Relaxed point defects in CdAl4S4As2 (C222)

Each is one defect in a periodic cell, named by the atoms that it adds and removes. Nearby atoms may have rearranged, and its site needn't be the most stable one. Unless it was free, the lattice is the bulk crystal's, which may come from another functional.

Be in place of one Al atom (Al19As10BeCd5S20, charge +1), loosely relaxed in r2SCAN+rVV10:
55
Lattice="-8.4751 -2.7038 -5.4035 8.4751 -2.7038 -5.4035 0 -10.8153 5.4035" pbc="T T T"
Be 2.808 -5.272 -8.603
Al -2.812 -5.45 -8.128
S -1.468 -3.993 -6.961
S -1.449 -9.355 -6.822
As -4.249 -6.753 -6.708
S 2.197 -6.159 -6.747
As 3.867 -4.376 -6.652
Al -2.769 -2.77 -5.512
Cd 0.032 -10.836 -5.399
Al -2.752 -8.102 -5.4
Al -5.69 -5.364 -5.367
Cd 0.018 -5.334 -5.429
Al 2.605 -2.727 -5.355
Al 2.972 -8.1 -5.341
Al 5.698 -5.465 -5.35
S 1.53 -14.763 -4.06
As -4.231 -9.452 -4.071
As -4.228 -3.974 -4.065
S -1.513 -12.309 -4.031
S 1.529 -9.322 -4.011
S -1.457 -6.81 -3.992
S 6.964 -4.152 -3.985
As 4.28 -6.745 -3.908
S -6.968 -6.577 -3.87
S 1.396 -3.94 -3.833
Al -2.769 -10.839 -2.755
Al 2.744 -10.818 -2.706
Al -5.683 -8.089 -2.709
Al -2.756 -5.354 -2.732
Al 5.744 -8.134 -2.618
Al 2.729 -5.397 -2.619
S 1.426 -12.268 -1.464
S 6.773 -12.32 -1.46
S -6.999 -9.54 -1.522
S -1.499 -9.39 -1.461
As -4.222 -12.194 -1.419
As -4.174 -6.765 -1.364
S 1.444 -6.841 -1.387
S -1.495 -3.952 -1.402
S 1.493 -1.466 -1.447
As 4.201 -9.477 -1.342
Al -5.728 -10.832 -0.126
Al 5.634 -10.872 -0.032
Cd -0.023 -10.8 0.016
Al -2.742 -8.14 0.019
Al 2.751 -8.113 0.022
Cd 0.019 -0.013 -0.022
Cd 0.005 -5.361 0.102
As 4.19 -12.239 1.302
As -4.31 -9.501 1.306
S -1.518 -12.352 1.406
S 1.478 -9.386 1.465
S -1.492 -6.881 1.496
Al -2.873 -10.961 2.537
Al 2.764 -10.856 2.679

Be in place of one Al atom (Al19As10BeCd5S20, atomic moments summing to 0.6 μB), loosely relaxed in r2SCAN+rVV10:
55
Lattice="-8.4751 -2.7038 -5.4035 8.4751 -2.7038 -5.4035 0 -10.8153 5.4035" pbc="T T T"
Al 2.785 -5.375 -8.139
Al -2.773 -5.381 -8.044
S 1.506 -6.828 -6.88
S -1.488 -9.379 -6.834
As 4.236 -4.034 -6.763
S -1.587 -3.911 -6.76
As -4.236 -6.787 -6.712
Cd -0.006 -5.358 -5.461
Cd 0.009 -10.838 -5.391
Al -2.752 -8.138 -5.364
Al 2.774 -8.082 -5.426
Al -5.693 -5.39 -5.396
Al 5.706 -5.37 -5.398
Al 2.767 -2.702 -5.402
As -4.205 -3.925 -4.178
As 4.243 -6.748 -4.063
S 1.471 -14.745 -3.956
As -4.22 -9.521 -3.999
S 1.507 -9.356 -3.979
S -1.474 -6.828 -3.963
S 1.5 -3.972 -3.955
S -1.487 -12.297 -3.95
S -6.965 -6.658 -3.948
S 6.973 -4.122 -3.934
Al -2.744 -5.317 -2.782
Al 2.78 -10.805 -2.709
Al -5.687 -8.107 -2.702
Al 5.697 -8.107 -2.7
Al 2.78 -5.413 -2.693
Al -2.746 -10.898 -2.62
S 6.973 -12.09 -1.467
S -6.965 -9.556 -1.454
S 1.501 -12.248 -1.447
S -1.474 -9.39 -1.438
S 1.506 -6.862 -1.424
As -4.219 -6.696 -1.403
S -1.485 -3.918 -1.45
S 1.47 -1.471 -1.447
As 4.242 -9.468 -1.34
As -4.204 -12.292 -1.219
Cd -8.474 -13.514 -0.001
Be -2.673 -13.512 0.001
Al -5.691 -10.825 -0.006
Al 5.705 -10.845 -0.003
Al -2.75 -8.078 -0.038
Al 2.773 -8.135 0.025
Cd 0.01 -5.38 -0.013
Cd -0.007 -10.863 0.055
As -4.235 -9.428 1.311
S -1.58 -12.308 1.367
As 4.233 -12.18 1.36
S -1.49 -6.834 1.433
S 1.505 -9.391 1.477
Al -2.769 -10.834 2.641
Al 2.785 -10.838 2.739

Be in place of one Al atom (Al39As20BeCd10S40, charge -1), relaxed in r2SCAN+rVV10:
110
Lattice="8.4751 2.7038 10.8069 -8.4751 2.7038 10.8069 0 -10.8153 10.8069" pbc="T T T"
Cd 0.07 -0.042 5.34
Cd 0.01 -5.402 5.411
S 1.505 -3.955 6.839
S -1.484 -1.427 6.834
As -4.24 1.358 6.754
S 1.491 1.447 6.85
Al -2.774 0.002 8.104
Al 2.776 -0.003 8.088
S 1.507 -6.856 9.37
S -1.499 -3.963 9.364
S 1.496 -1.443 9.363
S -1.51 1.447 9.372
As -4.242 -1.328 9.476
As 4.235 1.346 9.455
Cd 0.01 -5.412 10.799
Al -2.776 -2.693 10.806
Al 2.777 -2.703 10.802
Cd -0.007 0.001 10.802
Al 5.709 0.006 10.801
Al -5.682 0.056 10.849
Al -2.813 2.672 10.847
Al 2.775 2.703 10.8
As -4.238 -4.058 12.148
As 4.243 -1.351 12.149
S -1.497 -6.853 12.244
S 6.977 1.267 12.243
As -4.321 1.445 12.241
S 1.502 1.443 12.249
S 1.587 -9.427 12.313
S 1.499 -3.958 12.25
S -1.506 -1.434 12.251
Al -2.776 -5.408 13.503
Al 2.785 -5.414 13.503
Al -5.689 -2.696 13.513
Al 5.699 -2.704 13.512
Al -2.821 0.039 13.47
Al 2.783 -0.001 13.508
Be -5.698 2.703 13.51
Al 5.703 2.704 13.508
S -6.888 1.318 14.702
S -1.498 -9.38 14.774
S 1.503 -6.844 14.765
S -1.493 -3.968 14.766
S 1.499 -1.439 14.771
S 6.977 -1.26 14.773
S -1.509 1.44 14.761
As -4.231 -6.76 14.866
As 4.237 -4.053 14.868
As -4.228 -1.346 14.863
As 4.239 1.354 14.865
Al 2.793 -8.166 16.167
Al -2.766 -8.118 16.215
Al -5.698 -5.407 16.213
Cd 0.011 -5.413 16.208
Al 5.699 -5.418 16.209
Al -2.77 -2.696 16.206
Al 2.773 -2.701 16.217
Al -5.717 0.04 16.164
Cd -0.017 0.012 16.203
Al 5.709 0.01 16.218
Al -2.812 2.735 16.168
Al 2.776 2.707 16.215
As 4.233 -6.783 17.539
As -4.234 1.353 17.545
As -4.23 -4.053 17.556
As 4.239 -1.344 17.561
S -1.51 3.959 17.645
S -1.491 -6.85 17.656
S 6.976 -4.149 17.652
S 1.498 -3.961 17.665
S -1.489 -1.449 17.663
S 1.495 1.444 17.654
Al -5.699 -8.107 18.927
Al 5.7 -8.114 18.912
Al -2.782 -5.415 18.919
Al 2.787 -5.422 18.899
Al -5.697 -2.702 18.911
Al 5.697 -2.704 18.912
Al -2.781 0.007 18.903
Al 2.786 0.016 18.923
S 1.496 -6.847 20.169
S 6.989 -6.687 20.183
S -1.49 -3.961 20.161
S 1.497 -1.443 20.159
S -1.491 1.441 20.167
S 1.492 3.963 20.167
As -4.234 -6.759 20.278
As 4.239 -4.062 20.262
As -4.23 -1.354 20.267
Cd -0.018 -5.419 21.622
Al 5.709 -5.417 21.606
Al -2.77 -2.712 21.617
Al 2.773 -2.704 21.606
Cd 0.01 0.006 21.616
Cd -8.406 -8.07 21.677
Al -5.718 -5.446 21.659
As 4.238 -6.76 22.958
As -4.229 -4.06 22.96
S -1.509 -6.85 23.062
S 1.498 -3.964 23.053
S -1.492 -1.441 23.059
S 1.503 1.439 23.059
Al 2.782 -5.404 24.314
Al -2.822 -5.447 24.352
As -4.321 -6.852 25.582
S 1.503 -6.847 25.574
S -1.508 -3.975 25.572
S 1.5 -1.446 25.573
Cd -0.007 -5.408 27.022
S 1.496 -3.962 28.459
